Relaxed structures from a DFT study of the Σ13 (431)[-111] symmetric tilt grain boundary in fcc Cu

They can include metastable forms and reference structures, such as a clean host or a free molecule. Learned potentials proposed many of the starting structures, and made any amorphous part.

One form of the boundary (Cu68), relaxed in r2SCAN:
68
Lattice="6.1932 0 0 2.0644 5.2632 0 0 0 24.3957" pbc="T T T"
Cu 6.191 4.544 0.2
Cu 2.067 0.719 0.527
Cu 6.203 2.127 0.892
Cu 4.118 3.539 1.249
Cu 2.052 4.956 1.598
Cu 4.141 1.126 1.897
Cu 2.064 2.532 2.325
Cu 6.174 3.925 2.658
Cu 2.048 0.113 2.947
Cu 6.227 1.505 3.391
Cu 4.117 2.925 3.709
Cu 2.014 4.361 4.07
Cu 4.128 0.56 4.249
Cu 2.11 1.912 4.869
Cu 6.168 3.229 5.143
Cu 4.114 4.76 5.296
Cu 6.462 1.063 6.462
Cu 4.158 2.422 6.462
Cu 2.075 3.803 6.462
Cu 6.274 5.258 6.462
Cu 4.114 4.76 7.629
Cu 6.168 3.229 7.782
Cu 2.11 1.912 8.055
Cu 4.128 0.56 8.676
Cu 2.014 4.361 8.855
Cu 4.117 2.925 9.215
Cu 6.227 1.505 9.534
Cu 2.048 0.113 9.977
Cu 6.174 3.925 10.266
Cu 2.064 2.532 10.599
Cu 4.141 1.126 11.028
Cu 2.052 4.956 11.326
Cu 4.118 3.539 11.675
Cu 6.203 2.127 12.032
Cu 2.067 0.719 12.398
Cu 6.191 4.544 12.725
Cu 2.055 3.137 13.09
Cu 4.14 1.724 13.447
Cu 6.206 0.308 13.796
Cu 4.116 4.137 14.094
Cu 6.194 2.731 14.523
Cu 2.083 1.338 14.856
Cu 6.21 5.151 15.145
Cu 2.03 3.758 15.588
Cu 4.14 2.338 15.907
Cu 6.243 0.902 16.268
Cu 4.13 4.703 16.447
Cu 6.148 3.351 17.067
Cu 2.089 2.034 17.341
Cu 4.143 0.503 17.493
Cu 1.983 0.005 18.66
Cu 6.182 1.46 18.66
Cu 4.099 2.841 18.66
Cu 1.796 4.2 18.66
Cu 4.143 0.503 19.827
Cu 2.089 2.034 19.979
Cu 6.148 3.351 20.253
Cu 4.13 4.703 20.873
Cu 6.243 0.902 21.052
Cu 4.14 2.338 21.413
Cu 2.03 3.758 21.732
Cu 6.21 5.151 22.175
Cu 2.083 1.338 22.464
Cu 6.194 2.731 22.797
Cu 4.116 4.137 23.226
Cu 6.206 0.308 23.524
Cu 4.14 1.724 23.873
Cu 2.055 3.137 24.23

One form of the boundary (Cu68), relaxed in r2SCAN:
68
Lattice="6.1932 0 0 2.0644 5.2632 0 0 0 24.3957" pbc="T T T"
Cu 2.065 0.1 0.168
Cu 6.181 1.506 0.597
Cu 4.141 2.939 0.895
Cu 2.075 4.356 1.244
Cu 4.119 0.505 1.601
Cu 2.062 1.912 1.966
Cu 6.196 3.351 2.293
Cu 4.138 4.758 2.659
Cu 6.182 0.908 3.016
Cu 4.116 2.324 3.365
Cu 2.077 3.758 3.663
Cu 6.193 5.164 4.092
Cu 2.046 1.293 4.425
Cu 6.177 2.744 4.714
Cu 4.163 4.137 5.157
Cu 6.182 0.294 5.476
Cu 4.079 1.73 5.836
Cu 2.063 3.192 6.015
Cu 6.239 4.544 6.636
Cu 2.04 0.598 6.909
Cu 6.179 2.128 7.062
Cu 4.14 1.172 8.229
Cu 2.146 2.626 8.229
Cu 4.398 3.695 8.229
Cu 2.094 5.054 8.229
Cu 6.179 2.128 9.395
Cu 2.04 0.598 9.548
Cu 6.239 4.544 9.822
Cu 2.063 3.192 10.442
Cu 4.079 1.73 10.621
Cu 6.182 0.294 10.982
Cu 4.163 4.137 11.3
Cu 6.177 2.744 11.744
Cu 2.046 1.293 12.033
Cu 6.193 5.164 12.366
Cu 2.077 3.758 12.794
Cu 4.116 2.324 13.093
Cu 6.182 0.908 13.442
Cu 4.138 4.758 13.799
Cu 6.196 3.351 14.164
Cu 2.062 1.912 14.491
Cu 4.119 0.505 14.857
Cu 2.075 4.356 15.214
Cu 4.141 2.939 15.562
Cu 6.181 1.506 15.861
Cu 2.065 0.1 16.289
Cu 6.212 3.97 16.623
Cu 2.081 2.519 16.912
Cu 4.095 1.127 17.355
Cu 2.076 4.969 17.674
Cu 4.179 3.533 18.034
Cu 6.194 2.071 18.213
Cu 2.019 0.719 18.834
Cu 6.218 4.665 19.107
Cu 2.079 3.135 19.26
Cu 6.164 0.21 20.427
Cu 3.86 1.568 20.427
Cu 6.112 2.637 20.427
Cu 4.118 4.091 20.427
Cu 2.079 3.135 21.593
Cu 6.218 4.665 21.746
Cu 2.019 0.719 22.02
Cu 6.194 2.071 22.64
Cu 4.179 3.533 22.819
Cu 2.076 4.969 23.179
Cu 4.095 1.127 23.498
Cu 2.081 2.519 23.941
Cu 6.212 3.97 24.23

One form of the boundary (Cu138), relaxed in r2SCAN:
138
Lattice="6.1932 0 0 -2.0644 10.5264 0 0 0 24.7463" pbc="T T T"
Cu 1.019 4.766 0.024
Cu 3.118 10.028 0.11
Cu 3.062 0.907 0.449
Cu -1.01 6.176 0.49
Cu 0.974 2.304 0.757
Cu 3.133 7.614 0.846
Cu 5.12 3.75 1.074
Cu 1.081 9.034 1.138
Cu -1.025 10.403 1.522
Cu 3.115 5.179 1.561
Cu 5.106 1.281 1.838
Cu 1.054 6.602 1.855
Cu 3.018 2.742 2.17
Cu -1.01 8.018 2.212
Cu 1.013 4.19 2.391
Cu 3.162 9.431 2.655
Cu 3.086 0.298 2.939
Cu -1.01 5.561 2.964
Cu 0.95 1.642 3.208
Cu 3.095 7.021 3.316
Cu 5.092 3.136 3.432
Cu 1.06 8.475 3.517
Cu 3.179 4.584 4.108
Cu -0.975 9.842 4.167
Cu 1.061 5.977 4.332
Cu 5.103 0.647 4.416
Cu 3.014 2.124 4.555
Cu 0.976 3.582 4.635
Cu -1.037 7.422 4.577
Cu 0.961 1.261 5.756
Cu 5.07 2.731 5.756
Cu -0.919 5.142 5.756
Cu 3.124 6.477 5.756
Cu 1.105 7.941 5.756
Cu 3.367 9.016 5.756
Cu 1.036 10.373 5.756
Cu 0.976 3.582 6.876
Cu -1.037 7.422 6.935
Cu 3.014 2.124 6.957
Cu 5.103 0.647 7.096
Cu 1.061 5.977 7.18
Cu -0.975 9.842 7.345
Cu 3.179 4.584 7.403
Cu 1.06 8.475 7.995
Cu 5.092 3.136 8.079
Cu 3.095 7.021 8.195
Cu 0.95 1.642 8.304
Cu -1.01 5.561 8.547
Cu 3.086 0.298 8.572
Cu 3.162 9.431 8.856
Cu 1.013 4.19 9.12
Cu 3.018 2.742 9.341
Cu -1.01 8.018 9.299
Cu 5.106 1.281 9.673
Cu 1.054 6.602 9.656
Cu 3.115 5.179 9.95
Cu -1.025 10.403 9.989
Cu 5.12 3.75 10.437
Cu 1.081 9.034 10.374
Cu 3.133 7.614 10.665
Cu 0.974 2.304 10.754
Cu -1.01 6.176 11.021
Cu 3.062 0.907 11.063
Cu 3.118 10.028 11.401
Cu 1.019 4.766 11.488
Cu -0.986 8.612 11.747
Cu 3.051 3.336 11.778
Cu 5.115 1.915 12.138
Cu 1.077 7.19 12.107
Cu 3.109 5.76 12.397
Cu 1.01 0.498 12.483
Cu 1.067 9.62 12.822
Cu 5.139 4.35 12.863
Cu 3.155 8.222 13.13
Cu 0.996 2.913 13.22
Cu -0.991 6.776 13.447
Cu 3.047 1.493 13.511
Cu 5.154 0.124 13.896
Cu 1.014 5.347 13.934
Cu 3.074 3.924 14.228
Cu -0.977 9.246 14.212
Cu 1.11 7.784 14.543
Cu 5.139 2.509 14.585
Cu 3.115 6.337 14.765
Cu 0.967 1.095 15.028
Cu 5.139 4.965 15.338
Cu 1.043 10.228 15.312
Cu 3.179 8.884 15.581
Cu 1.034 3.506 15.69
Cu -0.963 7.39 15.805
Cu 3.069 2.052 15.89
Cu 5.104 0.685 16.54
Cu 0.95 5.942 16.481
Cu 3.067 4.549 16.705
Cu -0.975 9.88 16.789
Cu 5.166 3.104 16.95
Cu 1.115 8.402 16.928
Cu 3.153 6.944 17.008
Cu 3.093 0.154 18.129
Cu 0.762 1.51 18.129
Cu 3.024 2.586 18.129
Cu 1.005 4.05 18.129
Cu 5.048 5.384 18.129
Cu -0.941 7.795 18.129
Cu 3.168 9.265 18.129
Cu 3.153 6.944 19.25
Cu 5.166 3.104 19.308
Cu 1.115 8.402 19.33
Cu -0.975 9.88 19.469
Cu 3.067 4.549 19.553
Cu 5.104 0.685 19.718
Cu 0.95 5.942 19.777
Cu 3.069 2.052 20.368
Cu -0.963 7.39 20.452
Cu 1.034 3.506 20.568
Cu 3.179 8.884 20.677
Cu 5.139 4.965 20.92
Cu 1.043 10.228 20.946
Cu 0.967 1.095 21.23
Cu 3.115 6.337 21.493
Cu 5.139 2.509 21.672
Cu 1.11 7.784 21.714
Cu 3.074 3.924 22.029
Cu -0.977 9.246 22.046
Cu 1.014 5.347 22.323
Cu 5.154 0.124 22.362
Cu 3.047 1.493 22.747
Cu -0.991 6.776 22.811
Cu 0.996 2.913 23.038
Cu 3.155 8.222 23.127
Cu 5.139 4.35 23.395
Cu 1.067 9.62 23.436
Cu 1.01 0.498 23.775
Cu 3.109 5.76 23.861
Cu 5.115 1.915 24.12
Cu 1.077 7.19 24.151
Cu 3.051 3.336 24.48
Cu -0.986 8.612 24.511

One form of the boundary (Cu138), relaxed in r2SCAN:
138
Lattice="6.1932 0 0 -2.0644 10.5264 0 0 0 24.7482" pbc="T T T"
Cu 4.14 0.209 0.134
Cu -0.007 5.456 0.082
Cu 2.095 1.633 0.429
Cu 4.082 6.865 0.413
Cu 0.038 3.046 0.793
Cu 2.01 8.298 0.763
Cu -0.012 9.734 1.028
Cu 4.169 4.461 1.175
Cu 0.013 0.606 1.517
Cu 2.04 5.873 1.502
Cu -0.066 7.248 1.801
Cu 4.143 2.057 1.888
Cu 2.116 3.491 2.148
Cu 4.075 8.71 2.076
Cu 0.028 4.833 2.605
Cu 2.098 10.13 2.608
Cu 2.079 1.014 2.87
Cu 4.079 6.222 2.905
Cu -0.008 2.445 3.204
Cu 1.975 7.708 3.192
Cu -0.04 9.167 3.348
Cu 4.245 3.899 3.835
Cu 0.046 0.022 4.055
Cu 2.075 5.264 4.061
Cu 4.11 1.416 4.321
Cu -0.065 6.608 4.278
Cu 2.059 2.869 4.431
Cu 4.07 8.133 4.402
Cu 2.088 0.563 5.563
Cu -0.031 1.981 5.563
Cu 0.129 4.414 5.563
Cu 4.101 5.772 5.563
Cu 2.036 7.217 5.563
Cu 0.023 8.665 5.563
Cu 2.278 9.718 5.563
Cu 2.059 2.869 6.695
Cu 4.07 8.133 6.724
Cu 4.11 1.416 6.805
Cu -0.065 6.608 6.848
Cu 0.046 0.022 7.071
Cu 2.075 5.264 7.065
Cu 4.245 3.899 7.291
Cu -0.04 9.167 7.777
Cu -0.008 2.445 7.922
Cu 1.975 7.708 7.933
Cu 4.079 6.222 8.22
Cu 2.079 1.014 8.255
Cu 0.028 4.833 8.52
Cu 2.098 10.13 8.518
Cu 2.116 3.491 8.978
Cu 4.075 8.71 9.05
Cu 4.143 2.057 9.238
Cu -0.066 7.248 9.325
Cu 0.013 0.606 9.609
Cu 2.04 5.873 9.624
Cu 4.169 4.461 9.951
Cu -0.012 9.734 10.098
Cu 0.038 3.046 10.333
Cu 2.01 8.298 10.363
Cu 2.095 1.633 10.697
Cu 4.082 6.865 10.713
Cu 4.14 0.209 10.992
Cu -0.007 5.456 11.044
Cu 2.103 4.065 11.401
Cu 4.101 9.314 11.447
Cu 4.172 2.652 11.711
Cu -0.044 7.875 11.789
Cu 0.028 1.213 12.053
Cu 2.026 6.462 12.099
Cu 4.136 5.071 12.456
Cu -0.011 10.317 12.508
Cu 0.047 3.662 12.787
Cu 2.034 8.893 12.803
Cu 2.119 2.229 13.137
Cu 4.091 7.48 13.167
Cu 4.14 0.792 13.402
Cu -0.04 6.066 13.549
Cu 2.089 4.653 13.876
Cu 4.116 9.92 13.891
Cu 4.195 3.278 14.175
Cu -0.014 8.47 14.262
Cu 0.053 1.816 14.45
Cu 2.013 7.036 14.522
Cu 2.031 0.397 14.982
Cu 4.101 5.693 14.98
Cu 2.05 9.512 15.245
Cu 0.05 4.304 15.28
Cu 2.153 2.818 15.567
Cu 4.137 8.082 15.578
Cu 4.169 1.36 15.723
Cu -0.116 6.627 16.209
Cu 2.054 5.262 16.435
Cu 4.083 10.504 16.429
Cu 4.193 3.918 16.652
Cu 0.019 9.11 16.695
Cu 0.058 2.394 16.776
Cu 2.069 7.657 16.805
Cu 1.85 0.809 17.937
Cu 4.106 1.862 17.937
Cu 2.093 3.31 17.937
Cu 0.027 4.755 17.937
Cu 4 6.113 17.937
Cu 4.16 8.546 17.937
Cu 2.04 9.963 17.937
Cu 0.058 2.394 19.098
Cu 2.069 7.657 19.069
Cu 4.193 3.918 19.222
Cu 0.019 9.11 19.179
Cu 2.054 5.262 19.439
Cu 4.083 10.504 19.445
Cu -0.116 6.627 19.665
Cu 4.169 1.36 20.152
Cu 2.153 2.818 20.308
Cu 4.137 8.082 20.296
Cu 0.05 4.304 20.595
Cu 2.05 9.512 20.63
Cu 2.031 0.397 20.892
Cu 4.101 5.693 20.894
Cu 0.053 1.816 21.424
Cu 2.013 7.036 21.352
Cu -0.014 8.47 21.612
Cu 4.195 3.278 21.699
Cu 2.089 4.653 21.998
Cu 4.116 9.92 21.983
Cu -0.04 6.066 22.325
Cu 4.14 0.792 22.472
Cu 2.119 2.229 22.737
Cu 4.091 7.48 22.707
Cu 0.047 3.662 23.087
Cu 2.034 8.893 23.071
Cu 4.136 5.071 23.418
Cu -0.011 10.317 23.366
Cu 0.028 1.213 23.822
Cu 2.026 6.462 23.775
Cu -0.044 7.875 24.085
Cu 4.172 2.652 24.163
Cu 4.101 9.314 24.427
Cu 2.103 4.065 24.473

The boundary's supercell (Cu204), relaxed in r2SCAN:
204
Lattice="8.2576 5.2632 0 -2.0644 10.5264 0 0 0 24.3957" pbc="T T T"
Cu 0 4.548 0.197
Cu 6.193 4.547 0.196
Cu 2.064 9.811 0.196
Cu 4.135 5.985 0.525
Cu 0.006 11.249 0.524
Cu 6.199 11.248 0.526
Cu 0.013 2.127 0.89
Cu 2.077 7.39 0.889
Cu 4.142 12.653 0.89
Cu 4.12 3.538 1.248
Cu -0.009 8.801 1.248
Cu 6.185 8.801 1.249
Cu 2.056 4.954 1.598
Cu 4.121 10.218 1.598
Cu 6.185 15.482 1.597
Cu 0.016 6.386 1.896
Cu 6.209 6.386 1.895
Cu 2.081 11.649 1.896
Cu 2.067 2.527 2.321
Cu 4.131 7.791 2.322
Cu 6.195 13.054 2.322
Cu -0.015 3.919 2.658
Cu 2.05 9.182 2.657
Cu 4.114 14.445 2.657
Cu 4.118 5.371 2.947
Cu -0.01 10.635 2.947
Cu 6.183 10.634 2.948
Cu 0.037 1.497 3.386
Cu 2.102 6.761 3.386
Cu 4.166 12.023 3.386
Cu 4.12 2.916 3.707
Cu -0.009 8.18 3.707
Cu 6.184 8.179 3.707
Cu 2.02 4.353 4.071
Cu 4.084 9.616 4.072
Cu 6.148 14.88 4.071
Cu 6.197 5.813 4.248
Cu 2.069 11.078 4.25
Cu 0.007 5.815 4.25
Cu 2.112 1.899 4.862
Cu 4.177 7.162 4.863
Cu 6.242 12.426 4.863
Cu -0.021 3.216 5.14
Cu 2.043 8.48 5.141
Cu 4.108 13.743 5.139
Cu 4.123 4.746 5.294
Cu -0.008 10.009 5.294
Cu 6.186 10.008 5.294
Cu 4.403 11.572 6.448
Cu 0.274 1.046 6.451
Cu 2.082 3.785 6.46
Cu 0.091 5.239 6.463
Cu 6.287 5.239 6.461
Cu 2.337 6.309 6.452
Cu 0.033 7.668 6.456
Cu 6.225 7.668 6.461
Cu 4.146 9.048 6.461
Cu 2.156 10.502 6.462
Cu 2.097 12.931 6.454
Cu 6.211 14.311 6.459
Cu 4.118 4.741 7.626
Cu -0.01 10.004 7.626
Cu 6.182 10.004 7.627
Cu -0.024 3.211 7.778
Cu 2.04 8.474 7.777
Cu 4.103 13.737 7.775
Cu 2.108 1.895 8.053
Cu 4.172 7.159 8.054
Cu 6.237 12.421 8.051
Cu -0.002 5.809 8.675
Cu 6.19 5.81 8.674
Cu 2.062 11.072 8.674
Cu 2.014 4.347 8.849
Cu 4.078 9.612 8.849
Cu 6.142 14.874 8.847
Cu 4.115 2.91 9.211
Cu -0.015 8.174 9.212
Cu 6.179 8.174 9.212
Cu 0.032 1.491 9.534
Cu 2.096 6.755 9.533
Cu 4.161 12.018 9.532
Cu 4.112 5.366 9.972
Cu -0.017 10.628 9.973
Cu 6.176 10.628 9.974
Cu -0.02 3.912 10.263
Cu 2.044 9.175 10.263
Cu 4.109 14.438 10.261
Cu 2.062 2.521 10.596
Cu 4.126 7.784 10.598
Cu 6.19 13.048 10.596
Cu 0.011 6.38 11.026
Cu 6.204 6.381 11.025
Cu 2.076 11.643 11.025
Cu 2.05 4.948 11.322
Cu 4.114 10.212 11.322
Cu 6.179 15.474 11.321
Cu 4.114 3.533 11.671
Cu -0.015 8.795 11.672
Cu 6.178 8.795 11.672
Cu 0.007 2.121 12.03
Cu 2.072 7.383 12.03
Cu 4.136 12.647 12.029
Cu 4.129 5.979 12.394
Cu 0 11.242 12.394
Cu 6.194 11.242 12.395
Cu -0.006 4.541 12.724
Cu 6.188 4.541 12.722
Cu 2.058 9.805 12.723
Cu 2.052 3.137 13.087
Cu 4.116 8.4 13.087
Cu 6.18 13.663 13.087
Cu 0.008 6.988 13.447
Cu 6.202 6.989 13.446
Cu 2.073 12.252 13.445
Cu 0.008 0.308 13.795
Cu 2.072 5.572 13.796
Cu 4.137 10.836 13.795
Cu 4.112 4.14 14.093
Cu -0.016 9.403 14.093
Cu 6.177 9.404 14.093
Cu -0.002 2.736 14.519
Cu 2.062 7.999 14.52
Cu 4.127 13.263 14.519
Cu 2.08 1.345 14.855
Cu 4.143 6.608 14.855
Cu 6.208 11.871 14.856
Cu 0.01 5.156 15.146
Cu 6.203 5.155 15.145
Cu 2.075 10.419 15.145
Cu 2.027 3.767 15.583
Cu 4.091 9.029 15.583
Cu 6.157 14.293 15.583
Cu 0.009 7.611 15.905
Cu 6.203 7.61 15.905
Cu 2.073 12.874 15.905
Cu 0.045 0.91 16.269
Cu 2.109 6.173 16.27
Cu 4.173 11.436 16.269
Cu 4.124 4.712 16.447
Cu -0.004 9.976 16.446
Cu 6.187 9.974 16.448
Cu -0.049 3.364 17.06
Cu 2.016 8.627 17.061
Cu 4.081 13.89 17.06
Cu 2.085 2.047 17.337
Cu 4.15 7.31 17.339
Cu 6.214 12.573 17.338
Cu 0.007 5.781 17.492
Cu 6.201 5.78 17.492
Cu 2.07 11.044 17.491
Cu 1.79 4.218 18.645
Cu 5.919 14.743 18.649
Cu -0.018 1.479 18.657
Cu 4.096 2.859 18.652
Cu 4.037 5.288 18.66
Cu 2.048 6.742 18.658
Cu -0.032 8.122 18.659
Cu 6.16 8.122 18.654
Cu 3.856 9.481 18.65
Cu -0.094 10.551 18.659
Cu 6.102 10.551 18.661
Cu 4.112 12.005 18.658
Cu 0.011 5.785 19.825
Cu 6.203 5.785 19.824
Cu 2.076 11.048 19.824
Cu 2.09 2.053 19.973
Cu 4.153 7.315 19.975
Cu 6.217 12.578 19.976
Cu -0.044 3.369 20.249
Cu 2.021 8.631 20.252
Cu 4.085 13.895 20.251
Cu 4.131 4.717 20.872
Cu 0.003 9.98 20.872
Cu 6.195 9.981 20.873
Cu 0.051 0.915 21.045
Cu 2.116 6.178 21.047
Cu 4.179 11.442 21.047
Cu 0.014 7.616 21.41
Cu 6.208 7.615 21.409
Cu 2.078 12.879 21.409
Cu 2.032 3.771 21.73
Cu 4.097 9.034 21.731
Cu 6.162 14.298 21.732
Cu 0.017 5.162 22.172
Cu 6.211 5.162 22.17
Cu 2.081 10.424 22.17
Cu 2.084 1.351 22.459
Cu 4.149 6.615 22.461
Cu 6.213 11.878 22.461
Cu 0.003 2.742 22.794
Cu 2.067 8.005 22.795
Cu 4.132 13.269 22.794
Cu 4.118 4.146 23.223
Cu -0.011 9.409 23.223
Cu 6.183 9.409 23.224
Cu 0.015 0.315 23.519
Cu 2.079 5.578 23.52
Cu 4.143 10.841 23.52
Cu 0.015 6.994 23.87
Cu 6.208 6.994 23.87
Cu 2.079 12.257 23.869
Cu 2.057 3.142 24.227
Cu 4.121 8.406 24.228
Cu 6.186 13.669 24.228

The boundary's supercell (Cu202), relaxed in r2SCAN:
202
Lattice="8.2576 5.2632 0 -2.0644 10.5264 0 0 0 24.3957" pbc="T T T"
Cu 0.011 4.824 0.215
Cu 6.203 4.838 0.238
Cu 2.045 10.086 0.151
Cu 0.014 11.513 0.475
Cu 6.208 11.547 0.504
Cu 4.151 6.266 0.569
Cu 0.011 2.4 0.905
Cu 2.074 7.662 0.867
Cu 4.138 12.95 0.865
Cu -0.016 9.092 1.175
Cu 4.122 3.815 1.28
Cu 6.184 9.081 1.285
Cu 2.072 5.223 1.605
Cu 4.122 10.524 1.574
Cu 6.194 15.768 1.59
Cu 0.012 6.666 1.893
Cu 2.072 11.932 1.895
Cu 6.212 6.655 2.004
Cu 2.056 2.797 2.315
Cu 4.122 8.085 2.313
Cu 6.183 13.347 2.276
Cu 2.044 9.481 2.608
Cu -0.016 4.2 2.676
Cu 6.18 4.234 2.703
Cu -0.009 10.909 2.938
Cu 4.15 5.662 3.021
Cu 6.183 10.924 2.962
Cu 0.009 1.761 3.418
Cu 2.085 7.049 3.353
Cu 4.141 12.345 3.38
Cu 4.101 3.223 3.735
Cu 6.165 8.439 3.746
Cu -0.025 8.473 3.655
Cu 4.083 9.913 4.05
Cu 2.033 4.638 4.083
Cu 6.15 15.146 4.066
Cu 0.013 6.091 4.301
Cu 2.061 11.347 4.291
Cu 6.244 6.053 4.562
Cu 2.055 2.174 4.835
Cu 4.138 7.463 4.816
Cu 6.197 12.721 4.809
Cu -0.056 3.527 5.136
Cu 2.012 8.826 5.067
Cu 4.069 14.144 5.187
Cu -0.071 10.3 5.331
Cu 6.141 10.296 5.345
Cu 4.124 5.09 5.411
Cu 2.138 6.509 5.994
Cu 4.197 11.746 5.976
Cu 0.058 1.194 6.119
Cu -0.022 7.896 6.236
Cu 2.045 13.129 6.24
Cu 6.14 7.797 6.349
Cu 2.02 4.04 6.475
Cu 4.051 9.273 6.471
Cu 6.088 14.551 6.483
Cu -0.043 5.485 6.557
Cu 2.001 10.729 6.553
Cu 2.15 1.81 7.713
Cu -0.038 3.175 7.693
Cu 4.138 4.579 7.678
Cu 6.424 5.65 7.733
Cu 4.111 7.021 7.723
Cu 1.987 8.432 7.695
Cu -0.111 9.919 7.684
Cu 6.117 9.889 7.683
Cu 6.283 12.31 7.713
Cu 4.086 13.618 7.688
Cu -0.046 5.523 8.809
Cu 1.999 10.77 8.812
Cu 2.018 4.079 8.896
Cu 4.048 9.317 8.903
Cu 6.094 14.58 8.894
Cu 6.142 7.833 9.047
Cu 4.108 2.639 9.149
Cu -0.023 7.929 9.159
Cu 0.052 1.225 9.293
Cu 2.123 6.542 9.414
Cu 4.186 11.782 9.424
Cu 4.129 5.138 9.942
Cu -0.068 10.342 10.037
Cu 6.139 10.339 10.02
Cu -0.055 3.573 10.243
Cu 4.071 14.192 10.184
Cu 2.013 8.872 10.31
Cu 2.054 2.217 10.546
Cu 4.133 7.507 10.563
Cu 6.193 12.76 10.575
Cu 6.239 6.092 10.825
Cu 0.011 6.128 11.073
Cu 2.06 11.388 11.081
Cu 2.038 4.679 11.292
Cu 4.085 9.955 11.328
Cu 6.152 15.188 11.311
Cu 4.103 3.269 11.638
Cu 6.165 8.484 11.631
Cu -0.027 8.516 11.722
Cu 0.006 1.805 11.963
Cu 2.081 7.092 12.027
Cu 4.138 12.389 11.999
Cu 4.148 5.703 12.349
Cu -0.01 10.951 12.436
Cu 6.182 10.965 12.413
Cu -0.015 4.243 12.702
Cu 6.18 4.276 12.673
Cu 2.043 9.524 12.767
Cu 2.055 2.84 13.063
Cu 4.12 8.128 13.065
Cu 6.182 13.39 13.103
Cu 6.209 6.698 13.373
Cu 0.01 6.708 13.483
Cu 2.071 11.975 13.478
Cu 0 0.022 13.788
Cu 2.071 5.266 13.772
Cu 4.122 10.567 13.803
Cu 4.121 3.858 14.093
Cu 6.182 9.124 14.091
Cu -0.019 9.135 14.202
Cu 0.01 2.443 14.473
Cu 2.072 7.704 14.511
Cu 4.138 12.992 14.513
Cu 4.149 6.309 14.806
Cu 0.014 11.556 14.901
Cu 6.209 11.589 14.874
Cu 6.202 4.881 15.136
Cu 0.01 4.866 15.159
Cu 2.043 10.128 15.219
Cu 2.052 3.445 15.578
Cu 4.108 8.741 15.551
Cu 6.184 14.029 15.616
Cu 6.219 7.316 15.853
Cu 0.028 7.351 15.944
Cu 2.092 12.567 15.933
Cu 2.11 5.877 16.248
Cu 0.044 0.643 16.264
Cu 4.16 11.152 16.281
Cu 4.133 4.442 16.489
Cu 6.181 9.698 16.499
Cu -0.051 9.737 16.76
Cu -0.004 3.069 17.007
Cu 2.056 8.327 17.013
Cu 4.138 13.616 17.032
Cu 4.181 6.964 17.265
Cu 6.25 12.263 17.334
Cu 2.124 1.645 17.384
Cu 0.052 5.494 17.543
Cu 6.264 5.489 17.528
Cu 2.069 10.699 17.609
Cu 1.996 4.044 18.174
Cu 4.055 9.281 18.192
Cu 6.135 14.595 18.317
Cu 4.149 2.661 18.438
Cu 6.215 7.893 18.434
Cu 0.053 7.993 18.546
Cu 0.105 1.239 18.68
Cu 2.142 6.516 18.668
Cu 4.173 11.75 18.672
Cu 4.193 5.061 18.751
Cu 6.236 10.305 18.755
Cu 2.107 2.172 19.886
Cu -0.09 3.479 19.91
Cu 0.077 5.901 19.881
Cu 6.304 5.871 19.881
Cu 4.206 7.357 19.893
Cu 2.082 8.769 19.921
Cu -0.231 10.139 19.931
Cu 2.055 11.211 19.876
Cu 6.231 12.615 19.891
Cu 4.043 13.98 19.911
Cu 4.194 5.02 21.009
Cu 6.239 10.267 21.007
Cu 0.099 1.21 21.092
Cu 2.145 6.473 21.101
Cu 4.175 11.71 21.094
Cu 0.051 7.956 21.245
Cu 2.085 13.151 21.347
Cu 6.216 7.861 21.357
Cu 6.141 14.564 21.491
Cu 2.007 4.008 21.622
Cu 4.071 9.248 21.612
Cu 2.064 10.651 22.14
Cu 6.261 5.447 22.235
Cu 0.054 5.451 22.218
Cu 2.123 1.598 22.382
Cu 6.248 12.217 22.441
Cu 4.181 6.917 22.508
Cu 4.14 13.573 22.744
Cu 0 3.03 22.772
Cu 2.06 8.283 22.761
Cu -0.045 9.698 23.023
Cu 4.133 4.402 23.279
Cu 6.183 9.662 23.271
Cu 0.042 0.601 23.509
Cu 2.109 5.835 23.526
Cu 4.156 11.111 23.49
Cu 0.029 7.305 23.828
Cu 2.091 12.521 23.836
Cu 6.22 7.274 23.92
Cu 2.055 3.4 24.197
Cu 4.112 8.697 24.225
Cu 6.187 13.985 24.161
